Relaxed structures: Ag(111) on SnO2(101) (rutile structure)

The metal film is strained to fit the substrate, and the learned potential PET-MAD placed it. DFT then relaxed the substrate's upper half and the film's two nearest planes, with the rest of the film rigid.

The substrate's slab alone (64 O and 32 Sn atoms), relaxed in r2SCAN+rVV10:
96
Lattice="-5.7226 4.746 0 -11.4451 -9.4919 0 0 0 29.8266" pbc="T T F"
O -10.462 -6.24 5.5
O -13.323 -5.627 5.5
O -7.601 -5.627 5.5
O -10.462 -1.494 5.5
O -4.739 -1.494 5.5
O -7.601 -0.881 5.5
O -1.878 -0.881 5.5
O -4.739 3.252 5.5
Sn -12.085 -6.936 6.372
Sn -14.946 -4.93 6.372
Sn -9.223 -4.93 6.372
Sn -12.085 -2.191 6.372
Sn -6.362 -2.191 6.372
Sn -9.223 -0.184 6.372
Sn -3.501 -0.184 6.372
Sn -6.362 2.555 6.372
O -10.933 -8.584 7.063
O -10.933 -3.838 7.063
O -5.211 -3.838 7.063
O -13.795 -3.282 7.063
O -8.072 -3.282 7.063
O -5.211 0.908 7.063
O -8.072 1.464 7.063
O -2.349 1.464 7.063
O -12.277 -6.2 8.25
O -15.139 -5.666 8.251
O -9.416 -5.666 8.251
O -12.278 -1.454 8.25
O -6.555 -1.454 8.25
O -9.416 -0.92 8.251
O -3.694 -0.92 8.251
O -6.555 3.292 8.25
Sn -13.949 -7.165 8.975
Sn -16.811 -4.701 8.975
Sn -11.088 -4.701 8.975
Sn -13.949 -2.419 8.975
Sn -8.227 -2.419 8.975
Sn -11.088 0.045 8.975
Sn -5.366 0.045 8.975
Sn -8.227 2.327 8.975
O -9.879 -8.041 9.797
O -12.74 -3.824 9.797
O -7.017 -3.824 9.797
O -9.879 -3.295 9.797
O -4.156 -3.295 9.797
O -7.017 0.922 9.797
O -1.295 0.922 9.797
O -4.156 1.451 9.797
O -14.044 -6.223 10.83
O -8.321 -6.223 10.83
O -11.183 -5.642 10.83
O -8.321 -1.477 10.83
O -2.599 -1.477 10.83
O -11.183 -0.896 10.83
O -5.46 -0.896 10.83
O -5.46 3.85 10.83
Sn -9.994 -7.073 11.648
Sn -12.855 -4.792 11.647
Sn -7.133 -4.792 11.647
Sn -9.994 -2.327 11.648
Sn -4.271 -2.327 11.648
Sn -7.133 -0.046 11.647
Sn -1.41 -0.046 11.647
Sn -4.271 2.419 11.648
O -11.672 -8.029 12.368
O -14.534 -3.836 12.368
O -8.811 -3.836 12.368
O -11.672 -3.283 12.368
O -5.95 -3.283 12.368
O -8.811 0.911 12.368
O -3.089 0.91 12.368
O -5.95 1.463 12.368
O -10.146 -6.214 13.56
O -13.008 -5.651 13.56
O -7.285 -5.651 13.56
O -10.146 -1.468 13.56
O -4.424 -1.468 13.56
O -7.285 -0.905 13.56
O -1.563 -0.905 13.56
O -4.424 3.278 13.56
Sn -11.861 -7.301 14.249
Sn -14.722 -4.563 14.249
Sn -9 -4.563 14.249
Sn -11.861 -2.556 14.249
Sn -6.139 -2.556 14.249
Sn -9 0.183 14.249
Sn -3.277 0.183 14.249
Sn -6.139 2.19 14.249
O -10.625 -8.614 15.12
O -10.625 -3.868 15.12
O -4.902 -3.868 15.12
O -13.486 -3.251 15.12
O -7.763 -3.251 15.12
O -4.902 0.878 15.12
O -7.763 1.495 15.12
O -2.041 1.495 15.12

The strained film alone (60 Ag atoms), relaxed in r2SCAN+rVV10:
60
Lattice="-5.7226 4.746 0 -11.4451 -9.4919 0 0 0 29.8266" pbc="T T F"
Ag -11.43 -7.536 17.437
Ag -14.1 -6.587 17.437
Ag -9.141 -5.637 17.437
Ag -11.811 -4.688 17.437
Ag -14.482 -3.739 17.437
Ag -6.852 -3.739 17.437
Ag -9.522 -2.79 17.437
Ag -12.193 -1.841 17.437
Ag -4.562 -1.841 17.437
Ag -7.233 -0.891 17.437
Ag -9.904 0.058 17.437
Ag -2.273 0.058 17.437
Ag -4.944 1.007 17.437
Ag -7.615 1.956 17.437
Ag -5.326 3.855 17.437
Ag -9.81 -7.148 19.776
Ag -12.48 -6.199 19.776
Ag -15.151 -5.25 19.776
Ag -7.521 -5.25 19.776
Ag -10.191 -4.301 19.776
Ag -12.862 -3.352 19.776
Ag -5.232 -3.351 19.776
Ag -7.902 -2.402 19.776
Ag -10.573 -1.453 19.776
Ag -2.943 -1.453 19.776
Ag -5.613 -0.504 19.776
Ag -8.284 0.445 19.776
Ag -0.654 0.445 19.776
Ag -3.324 1.394 19.776
Ag -5.995 2.344 19.776
Ag -10.482 -8.655 22.109
Ag -13.152 -7.706 22.109
Ag -8.193 -6.757 22.109
Ag -10.863 -5.808 22.109
Ag -13.534 -4.859 22.109
Ag -5.904 -4.859 22.109
Ag -8.574 -3.91 22.109
Ag -11.245 -2.96 22.109
Ag -3.615 -2.96 22.109
Ag -6.285 -2.011 22.109
Ag -8.956 -1.062 22.109
Ag -1.326 -1.062 22.109
Ag -3.996 -0.113 22.109
Ag -6.667 0.836 22.109
Ag -4.378 2.735 22.109
Ag -11.499 -7.39 24.462
Ag -14.17 -6.441 24.462
Ag -9.21 -5.491 24.462
Ag -11.881 -4.542 24.462
Ag -14.551 -3.593 24.462
Ag -6.921 -3.593 24.462
Ag -9.592 -2.644 24.462
Ag -12.262 -1.695 24.462
Ag -4.632 -1.695 24.462
Ag -7.303 -0.745 24.462
Ag -9.973 0.204 24.462
Ag -2.343 0.204 24.462
Ag -5.014 1.153 24.462
Ag -7.684 2.102 24.462
Ag -5.395 4.001 24.462
